Relaxed structures from a DFT study of a free-standing (001) film of 4 cation layers cut from tetragonal (P42/nmc) HfO2; indexed on a 3.6 × 3.6 × 5.2 Å cell, with 2 × (O replaced by 2 F) on each face per 25 Å² cell

They can include metastable forms, forms that only their symmetry keeps from distorting, and reference structures, such as a clean host or a free molecule. Many lattices were held, and may come from another functional. Learned potentials proposed many of the starting structures, and made any amorphous part.

A film (8 F, 8 Hf and 12 O atoms), relaxed in r2SCAN+rVV10:
28
Lattice="5.0421 0 0 0 5.0421 0 0 0 23.7" pbc="T T F"
F 4.14 0.969 6.978
F 1.619 1.551 6.978
F 3.43 3.49 6.977
F 0.909 4.072 6.977
Hf 0.003 2.52 8.037
Hf 2.524 5.041 8.037
O 1.045 1.208 9.303
O 3.566 1.312 9.303
O 1.483 3.729 9.303
O 4.004 3.833 9.303
Hf 2.523 2.52 10.588
Hf 0.003 5.041 10.588
O 1.476 1.257 11.85
O 3.997 1.262 11.85
O 1.049 3.778 11.849
O 3.57 3.783 11.85
Hf 0.002 2.52 13.113
Hf 2.523 5.041 13.113
O 3.566 1.201 14.399
O 1.045 1.318 14.399
O 4 3.722 14.399
O 1.479 3.839 14.399
Hf 2.522 2.52 15.663
Hf 0.001 5.041 15.663
F 1.616 0.967 16.723
F 4.137 1.552 16.723
F 0.907 3.487 16.722
F 3.428 4.073 16.723
